Relaxed structures: P21/c MoO2(010) on Pm-3m YPd3(100)

3 cells of MoO2(010) on 5 of YPd3(100), with [001] along [011]; the film is strained by +2.5% and +0.5% in the plane and −2.0% along its normal. The learned potential PET-MAD placed the film on the substrate, for up to three pairs of terminations. DFT then relaxed up to 6 Å on each side of the interface, with the rest of the substrate held and the rest of the film rigid, and the same atoms of each slab alone.

The interface (30 Mo, 60 O, 45 Pd and 15 Y atoms), relaxed in r2SCAN+rVV10:
150
Lattice="4.083 4.083 0 -12.2489 8.1659 0 0 0 38.4" pbc="T T F"
Pd -0.002 2.044 7.314
Pd -6.126 4.086 7.314
Pd -2.043 4.086 7.314
Pd 2.04 4.086 7.314
Pd -8.168 6.127 7.314
Pd -4.085 6.127 7.314
Pd -0.002 6.127 7.314
Pd -10.209 8.169 7.314
Pd -6.126 8.169 7.314
Pd -8.168 10.21 7.314
Y 0.001 0.003 9.258
Pd -2.042 2.045 9.293
Pd 2.041 2.045 9.293
Y -4.082 4.086 9.258
Y 0.001 4.086 9.258
Pd -6.125 6.128 9.293
Pd -2.042 6.128 9.293
Y -8.165 8.169 9.258
Y -4.082 8.169 9.258
Pd -6.125 10.211 9.293
Pd 0 2.043 11.325
Pd -6.125 4.083 11.325
Pd -2.042 4.083 11.325
Pd 2.041 4.083 11.325
Pd -8.166 6.126 11.325
Pd -4.083 6.126 11.325
Pd 0 6.126 11.325
Pd -10.208 8.166 11.325
Pd -6.125 8.166 11.325
Pd -8.166 10.209 11.325
Pd -2.06 2.018 13.326
Y -0.01 4.075 13.291
Y -8.113 8.138 13.331
Pd -10.189 10.181 13.309
Y -8.146 12.206 13.308
Y -4.101 4.083 13.361
Pd -6.094 6.115 13.382
Pd -2.066 6.122 13.375
Y -4.072 8.171 13.383
Pd -6.083 10.176 13.357
Pd -0.007 1.994 15.273
Pd 2.062 3.986 15.32
Pd -10.132 8.124 15.299
Pd -2.048 4.017 15.354
Pd -0.02 6.038 15.379
Pd -8.069 10.151 15.396
Pd -8.059 6.175 15.464
Pd -4.107 6.189 15.5
Pd -2.066 8.173 15.479
Pd -6.038 8.255 15.538
Pd -10.116 9.976 17.209
Pd -2.069 1.842 17.32
Y -4.063 4.005 17.347
Y -12.198 8.16 17.271
Y 0.044 3.834 17.372
Pd -2.066 6.067 17.354
Pd -6.058 6.387 17.519
Pd -9.232 7.287 17.652
Y -3.939 8.342 17.723
Y -7.29 9.078 18.007
O 1.439 3.156 19.046
O -1.209 4.457 19.062
O -8.033 10.916 19.078
O -5.434 9.493 19.184
O -6.729 5.185 19.275
O -4.073 4.131 19.418
Mo -10.316 7.206 20.133
Mo -4.899 5.802 20.155
Mo -8.012 6.423 20.244
Mo 2.82 3.813 20.262
Mo 0.541 4.611 20.251
Mo -2.563 5.137 20.34
O -6.267 7.213 20.999
O -11.652 8.608 20.967
O -0.783 5.902 21.133
O -3.392 6.71 21.125
O -8.807 8.013 21.115
O 2.065 5.314 21.267
O -0.035 3.243 21.46
O -6.833 10.05 21.47
O -5.455 4.668 21.599
O -4.22 9.226 21.646
O -9.635 10.592 21.572
O -2.83 3.824 21.677
Mo 0.848 1.765 22.503
Mo -5.986 8.554 22.507
Mo -1.496 2.538 22.641
Mo -4.612 3.146 22.572
Mo -2.893 7.976 22.627
Mo -8.326 9.323 22.593
O 0.815 5.973 23.539
O -4.656 7.294 23.493
O -10.086 8.663 23.487
O -0.653 1.045 23.623
O -2.063 6.492 23.62
O -7.504 7.832 23.595
O 1.363 3.086 23.867
O -4.083 4.433 23.918
O -5.459 9.871 23.889
O -1.222 3.932 23.999
O -6.685 5.266 24.006
O -8.041 10.708 23.975
Mo 0.52 4.559 24.904
Mo -4.924 5.92 24.904
Mo -10.368 7.28 24.904
Mo 2.879 3.795 24.979
Mo -2.565 5.156 24.979
Mo -8.009 6.517 24.979
O -0.812 5.785 25.943
O -6.256 7.146 25.943
O -11.7 8.507 25.943
O 2.032 5.249 26.025
O -3.412 6.61 26.025
O -8.855 7.971 26.025
O 0.005 3.222 26.272
O -5.439 4.583 26.272
O -6.8 10.027 26.272
O -2.864 3.752 26.377
O -4.225 9.196 26.377
O -9.669 10.557 26.377
Mo 0.842 1.76 27.27
Mo -1.529 2.494 27.327
Mo -4.602 3.121 27.27
Mo -2.89 7.938 27.327
Mo -5.963 8.565 27.27
Mo -8.334 9.299 27.327
O -0.68 1.071 28.441
O 0.823 5.968 28.362
O -2.041 6.515 28.441
O -4.621 7.329 28.362
O -7.485 7.876 28.441
O -10.065 8.69 28.362
O 1.343 3.062 28.755
O -1.259 3.835 28.817
O -4.101 4.423 28.755
O -6.703 5.196 28.817
O -5.462 9.867 28.755
O -8.064 10.64 28.817
Mo 0.438 4.616 29.596
Mo -5.006 5.977 29.596
Mo -10.45 7.338 29.596
Mo 2.928 3.858 29.694
Mo -2.516 5.219 29.694
Mo -7.96 6.58 29.694
O -0.893 5.395 30.74
O -6.337 6.756 30.74
O -11.781 8.117 30.74
O 1.658 4.31 31.035
O -3.786 5.671 31.035
O -9.23 7.032 31.035

The strained slab of P21/c MoO2(010) alone (30 Mo and 60 O atoms), relaxed in r2SCAN+rVV10:
90
Lattice="4.083 4.083 0 -12.2489 8.1659 0 0 0 25.6" pbc="T T F"
O 1.708 3.808 6.808
O -3.736 5.169 6.808
O -9.18 6.529 6.808
O -1.097 4.394 6.857
O -6.541 5.756 6.856
O -7.901 11.2 6.856
Mo 0.409 4.467 8.086
Mo -5.035 5.828 8.086
Mo -10.479 7.189 8.086
Mo 3.056 3.672 8.154
Mo -2.389 5.033 8.154
Mo -7.832 6.394 8.154
O -0.741 5.929 8.825
O -6.185 7.291 8.826
O -11.629 8.652 8.826
O 2.11 5.253 8.866
O -3.335 6.614 8.867
O -8.779 7.975 8.866
O 0.018 3.182 9.338
O -5.426 4.543 9.338
O -6.787 9.987 9.338
O -2.779 3.688 9.404
O -4.14 9.132 9.404
O -9.583 10.493 9.404
Mo 0.868 1.708 10.422
Mo -4.577 3.069 10.422
Mo -5.937 8.513 10.422
Mo -1.489 2.406 10.465
Mo -2.85 7.85 10.465
Mo -8.294 9.211 10.465
O 0.839 5.835 11.333
O -4.605 7.196 11.333
O -10.049 8.557 11.333
O -0.655 0.931 11.449
O -2.016 6.375 11.449
O -7.46 7.736 11.449
O 1.4 2.986 11.741
O -4.045 4.347 11.741
O -5.405 9.791 11.741
O -1.197 3.807 11.82
O -6.641 5.168 11.82
O -8.002 10.612 11.82
Mo 2.915 3.697 12.836
Mo 0.556 4.46 12.762
Mo -2.529 5.058 12.836
Mo -4.888 5.821 12.762
Mo -7.973 6.418 12.836
Mo -10.332 7.182 12.762
O -0.777 5.686 13.801
O -6.221 7.047 13.801
O -11.664 8.408 13.801
O 2.068 5.151 13.883
O -3.376 6.511 13.883
O -8.82 7.872 13.883
O 0.041 3.123 14.13
O -5.403 4.484 14.13
O -6.764 9.928 14.13
O -2.828 3.654 14.235
O -4.189 9.098 14.235
O -9.633 10.459 14.235
Mo 0.878 1.661 15.128
Mo -0.483 7.105 15.128
Mo -5.927 8.466 15.128
Mo -1.493 2.396 15.185
Mo -2.854 7.839 15.185
Mo -8.298 9.2 15.185
O 0.859 5.87 16.22
O -4.585 7.231 16.22
O -10.029 8.591 16.22
O -0.644 0.973 16.299
O -2.005 6.417 16.299
O -7.449 7.778 16.299
O 1.379 2.964 16.613
O -4.065 4.325 16.613
O -5.426 9.769 16.613
O -1.223 3.737 16.675
O -6.667 5.098 16.675
O -8.028 10.541 16.675
Mo 0.474 4.518 17.454
Mo -4.97 5.879 17.454
Mo -10.414 7.24 17.454
Mo 2.964 3.76 17.552
Mo -2.48 5.121 17.552
Mo -7.924 6.482 17.552
O -0.857 5.297 18.598
O -6.301 6.658 18.598
O -11.745 8.018 18.598
O 1.694 4.212 18.893
O -3.75 5.573 18.893
O -9.194 6.934 18.893

The interface (30 Mo, 60 O, 45 Pd and 15 Y atoms), relaxed in r2SCAN+rVV10:
150
Lattice="4.083 4.083 0 -12.2489 8.1659 0 0 0 38.4" pbc="T T F"
Y 0 0.004 7.353
Y -4.083 4.087 7.353
Y 0 4.087 7.353
Y -8.166 8.169 7.353
Y -4.083 8.169 7.353
Pd -2.044 2.042 7.594
Pd 2.039 2.042 7.594
Pd -6.127 6.125 7.594
Pd -2.044 6.125 7.594
Pd -6.127 10.208 7.594
Pd -0.001 2.042 9.439
Pd -6.126 4.084 9.44
Pd -2.043 4.084 9.44
Pd 2.04 4.084 9.44
Pd -8.167 6.125 9.439
Pd -4.084 6.125 9.439
Pd -0.001 6.125 9.439
Pd -10.209 8.167 9.44
Pd -6.126 8.167 9.44
Pd -8.167 10.208 9.439
Pd -2.043 2.043 11.502
Pd 2.04 2.043 11.502
Y -4.086 4.083 11.509
Y -0.003 4.083 11.509
Y 4.08 4.083 11.509
Pd -6.126 6.126 11.502
Pd -2.043 6.126 11.502
Y -8.169 8.166 11.509
Y -4.086 8.166 11.509
Pd -6.126 10.209 11.502
Pd 0.004 2.048 13.53
Pd -2.045 4.093 13.526
Pd 2.042 4.085 13.517
Pd -8.185 6.106 13.538
Pd -4.077 6.116 13.535
Pd -0.012 6.138 13.535
Pd -10.209 8.161 13.521
Pd -6.132 8.166 13.542
Pd -8.161 10.197 13.528
Pd -2.045 8.148 13.557
Pd -2.026 2.051 15.517
Pd -6.149 6.126 15.512
Pd -10.197 10.214 15.539
Y -8.156 12.232 15.543
Y -4.068 4.09 15.597
Y 0.019 4.121 15.551
Pd -2.038 6.091 15.63
Y -8.211 8.149 15.56
Y -4.098 8.112 15.594
Pd -6.148 10.19 15.596
Pd -0.007 2.033 17.409
Pd -6.032 4.28 17.526
Pd -6.257 8.001 17.526
Pd -0.052 6.04 17.576
Pd -10.201 8.021 17.628
Pd -8.171 10.263 17.592
Pd -2.04 4.083 17.694
Pd 2.049 4.081 17.682
Pd -8.188 6.058 17.652
Pd -4.022 6.194 17.753
O -2.563 2.584 19.158
O -9.384 9.318 19.175
O -5.202 3.543 19.345
O 0.227 2.151 19.423
O -3.901 7.817 19.367
O -6.566 8.921 19.376
Mo 2.059 2.705 20.079
Mo -3.413 4.1 20.136
Mo -4.766 9.493 20.075
Mo -1.054 3.314 20.297
Mo -6.513 4.615 20.313
Mo -7.841 10.083 20.283
O 0.7 4.114 20.978
O -4.74 5.452 21.022
O -10.173 6.799 20.971
O -1.893 4.914 21.148
O -7.332 6.243 21.105
O -8.681 11.709 21.083
O -3.939 2.857 21.53
O -10.739 9.672 21.537
O -1.378 2.016 21.634
O -5.3 8.295 21.562
O -8.182 8.798 21.63
O -2.712 7.46 21.708
Mo 0.96 5.405 22.505
Mo -4.496 6.76 22.523
Mo -9.934 8.129 22.502
Mo -0.029 0.707 22.563
Mo -1.384 6.155 22.596
Mo -6.839 7.503 22.57
O 2.287 4.119 23.469
O -3.154 5.486 23.493
O -8.61 6.838 23.473
O -0.56 4.661 23.579
O -6.022 6.016 23.576
O -7.379 11.464 23.563
O -2.608 2.61 23.889
O -3.977 8.046 23.904
O -9.417 9.411 23.888
O 0.243 2.092 23.972
O -1.11 7.542 23.987
O -6.566 8.896 23.979
Mo 2.002 2.744 24.88
Mo -3.442 4.104 24.88
Mo -4.803 9.549 24.88
Mo -1.083 3.341 24.954
Mo -6.527 4.702 24.954
Mo -7.888 10.146 24.954
O 0.669 3.97 25.919
O -4.775 5.331 25.919
O -6.136 10.775 25.919
O -1.93 4.795 26.001
O -7.374 6.156 26.001
O -8.735 11.6 26.001
O -3.957 2.768 26.248
O -5.318 8.211 26.248
O -10.762 9.572 26.248
O -1.383 1.937 26.353
O -2.744 7.381 26.353
O -8.188 8.742 26.353
Mo 0.963 5.389 27.246
Mo -4.481 6.75 27.246
Mo -9.925 8.111 27.246
Mo -0.048 0.679 27.303
Mo -1.409 6.123 27.303
Mo -6.853 7.484 27.303
O 2.304 4.153 28.338
O -3.14 5.514 28.338
O -8.584 6.875 28.338
O -0.56 4.7 28.417
O -6.004 6.061 28.417
O -7.365 11.505 28.417
O -2.62 2.608 28.731
O -3.981 8.052 28.731
O -9.425 9.413 28.731
O 0.222 2.02 28.793
O -1.139 7.464 28.793
O -6.583 8.825 28.793
Mo 1.92 2.801 29.572
Mo -3.525 4.162 29.572
Mo -4.886 9.606 29.572
Mo -1.035 3.404 29.67
Mo -6.479 4.765 29.67
Mo -7.84 10.209 29.67
O 0.588 3.58 30.716
O -4.856 4.941 30.716
O -6.217 10.385 30.716
O -2.305 3.856 31.011
O -7.748 5.217 31.011
O -9.11 10.661 31.011
